Relaxed structures from a DFT study of the reaction Rh(acac)(cod)* → Rh(cyclo[CH2CH2CHCHCH2CHCHCH])(acac)* + H* on Rh(111) precovered with 2.5 CH3 per nm²

They can include metastable forms and reference structures, such as a clean host or a free molecule. Learned potentials proposed many of the starting structures, and made any amorphous part.

A slab (C4H12Rh100), relaxed in rev-vdW-DF2 with the first 50 atoms held:
116
Lattice="13.4753 0 0 -6.7377 11.67 0 0 0 25" pbc="T T F"
Rh 0 1.556 6
Rh 2.695 1.556 6
Rh 5.39 1.556 6
Rh 8.085 1.556 6
Rh 10.78 1.556 6
Rh -1.347 3.89 6
Rh 1.348 3.89 6
Rh 4.043 3.89 6
Rh 6.738 3.89 6
Rh 9.433 3.89 6
Rh -2.695 6.224 6
Rh 0 6.224 6
Rh 2.695 6.224 6
Rh 5.39 6.224 6
Rh 8.085 6.224 6
Rh -4.043 8.558 6
Rh -1.347 8.558 6
Rh 1.348 8.558 6
Rh 4.043 8.558 6
Rh 6.738 8.558 6
Rh -5.39 10.892 6
Rh -2.695 10.892 6
Rh 0 10.892 6
Rh 2.695 10.892 6
Rh 5.39 10.892 6
Rh 1.348 0.778 8.2
Rh 4.043 0.778 8.2
Rh 6.738 0.778 8.2
Rh 9.433 0.778 8.2
Rh 12.128 0.778 8.2
Rh 0 3.112 8.2
Rh 2.695 3.112 8.2
Rh 5.39 3.112 8.2
Rh 8.085 3.112 8.2
Rh 10.78 3.112 8.2
Rh -1.347 5.446 8.2
Rh 1.348 5.446 8.2
Rh 4.043 5.446 8.2
Rh 6.738 5.446 8.2
Rh 9.433 5.446 8.2
Rh -2.695 7.78 8.2
Rh 0 7.78 8.2
Rh 2.695 7.78 8.2
Rh 5.39 7.78 8.2
Rh 8.085 7.78 8.2
Rh -4.043 10.114 8.2
Rh -1.347 10.114 8.2
Rh 1.348 10.114 8.2
Rh 4.043 10.114 8.2
Rh 6.738 10.114 8.2
Rh 2.691 0.005 10.373
Rh 8.092 0.005 10.362
Rh 10.789 -0.001 10.372
Rh -1.345 2.332 10.357
Rh 1.354 2.324 10.372
Rh 4.035 2.328 10.372
Rh 6.737 2.334 10.358
Rh 9.436 2.34 10.375
Rh -0.002 4.662 10.363
Rh 2.696 4.664 10.358
Rh 5.394 4.664 10.363
Rh 8.097 4.666 10.373
Rh 10.771 4.666 10.375
Rh -4.043 7.008 10.369
Rh -1.353 6.998 10.36
Rh 1.348 7.001 10.357
Rh 4.047 7.005 10.36
Rh 6.741 7.003 10.361
Rh -5.381 9.336 10.37
Rh -2.705 9.335 10.374
Rh -0.005 9.336 10.36
Rh 2.699 9.339 10.357
Rh 5.396 9.347 10.376
Rh -1.351 11.667 10.358
Rh 6.734 11.663 10.372
Rh 8.081 1.55 12.529
Rh 0.001 1.563 12.521
Rh 5.398 1.554 12.524
Rh 10.783 1.554 12.522
Rh -1.34 3.892 12.525
Rh 1.353 3.897 12.527
Rh 4.047 3.896 12.527
Rh 6.737 3.886 12.527
Rh -2.686 6.225 12.523
Rh 0.01 6.223 12.528
Rh 2.698 6.224 12.528
Rh 5.389 6.218 12.53
Rh 8.081 6.22 12.523
Rh 6.735 8.547 12.52
Rh -1.336 8.556 12.525
Rh 1.349 8.554 12.528
Rh 4.039 8.55 12.528
Rh -5.388 10.89 12.515
Rh -2.682 10.891 12.521
Rh 0.01 10.89 12.529
Rh 2.693 10.885 12.527
Rh 2.701 1.554 12.662
Rh 9.437 3.885 12.663
Rh -4.039 8.553 12.66
Rh 5.392 10.892 12.663
C 2.681 1.468 14.743
C 9.466 3.901 14.746
C -4.061 8.564 14.743
C 5.487 10.899 14.743
H 12.229 0.271 15.096
H 3.547 0.882 15.086
H 1.746 0.994 15.077
H 2.743 2.497 15.126
H 8.575 3.368 15.11
H 10.38 3.397 15.094
H 9.454 4.944 15.093
H 8.525 8.02 15.094
H -3.147 8.072 15.107
H -4.092 9.607 15.093
H 4.601 10.372 15.126
H 6.403 10.385 15.07
